Relaxed structures: In0.375Ga0.625As0.625P0.375/In0.4375Al0.5625P on GaAs0.9375P0.0625(001)

Each layer is strained to the substrate's lattice, and an alloy is one quasirandom cell.

A superlattice of the two layers (Al14As14Ga15In19P34), relaxed in r2SCAN:
96
Lattice="7.9733 0 0 0 7.9733 0 0 0 34.4169" pbc="T T T"
Ga 0.081 3.997 0.651
Ga 3.934 4.002 0.684
In 0.038 7.968 0.74
Ga 3.961 7.962 0.733
As 5.996 4.005 1.97
P 2.011 3.984 2.105
P 5.869 7.971 2.075
P 2.118 0.011 2.226
Ga 2.071 2.031 3.54
Ga 2.048 5.952 3.504
In 5.903 1.994 3.585
In 5.942 5.996 3.593
As 0.107 1.977 4.97
As 0.126 6.004 4.982
P 3.874 2.086 5.094
As 3.873 5.892 5.132
In 0.08 0.006 6.642
In 3.914 0.058 6.625
Ga 3.933 3.928 6.571
In 0.023 3.988 6.581
As 2.082 3.972 8.139
As 5.871 3.968 8.084
As 5.985 0.014 8.213
P 1.996 0.018 8.258
Ga 2.025 5.999 9.516
Ga 1.976 1.981 9.56
Ga 5.997 2.033 9.604
Ga 5.94 5.939 9.559
P 0.033 2.088 10.905
As 0.027 5.881 10.909
As 3.954 1.982 10.99
As 3.953 5.991 11.002
In 0.039 0.045 12.408
Ga 3.947 0.008 12.435
Ga 0.106 3.93 12.383
Ga 3.91 3.977 12.386
P 5.872 0.031 13.743
As 5.98 3.952 13.654
P 2.104 0.013 13.921
P 2.033 3.965 13.853
Ga 2.056 5.968 15.213
In 5.925 5.994 15.215
Ga 2.095 1.997 15.276
In 5.872 1.977 15.319
As 0.091 5.985 16.625
As 0.1 1.984 16.663
As 3.902 5.974 16.832
P 3.871 1.989 16.882
Al 3.956 3.956 18.227
Al 3.951 0.019 18.252
In 0.008 3.999 18.263
In 0.02 7.956 18.281
P 5.867 0.008 19.694
P 5.852 3.974 19.665
P 2.105 4.07 19.669
P 2.098 7.887 19.712
Al 5.926 2.008 21.034
Al 5.92 5.961 21.007
In 2.04 2.011 21.126
Al 2.045 5.959 21.067
P 7.953 5.878 22.286
P 7.839 2.09 22.425
P 4.002 5.976 22.438
P 4.124 1.992 22.566
Al 4.022 4.019 23.812
Al 7.927 4.025 23.788
Al 4.026 7.937 23.812
In 7.925 7.931 23.8
P 2.098 0 25.148
P 1.996 3.99 25.056
P 5.967 4.102 25.182
P 5.863 7.864 25.277
In 2.056 2.018 26.661
In 5.929 2.018 26.657
In 2.055 5.958 26.662
Al 5.935 5.96 26.659
P 7.867 5.975 27.982
P 0.002 1.997 28.105
P 4.115 5.965 28.187
P 4 2.002 28.309
Al 4.03 4.02 29.576
In 7.922 4.027 29.58
Al 4.037 7.936 29.574
In 7.922 7.932 29.567
P 2.099 4.113 30.913
P 2.092 7.846 30.913
P 5.863 3.993 31.082
P 5.88 7.97 31.097
In 2.047 1.994 32.291
Al 2.041 5.977 32.349
Al 5.933 2.008 32.414
Al 5.937 5.969 32.423
P 0.037 5.908 33.646
P 7.924 2.072 33.701
P 4.039 1.983 33.84
P 3.953 5.993 33.772
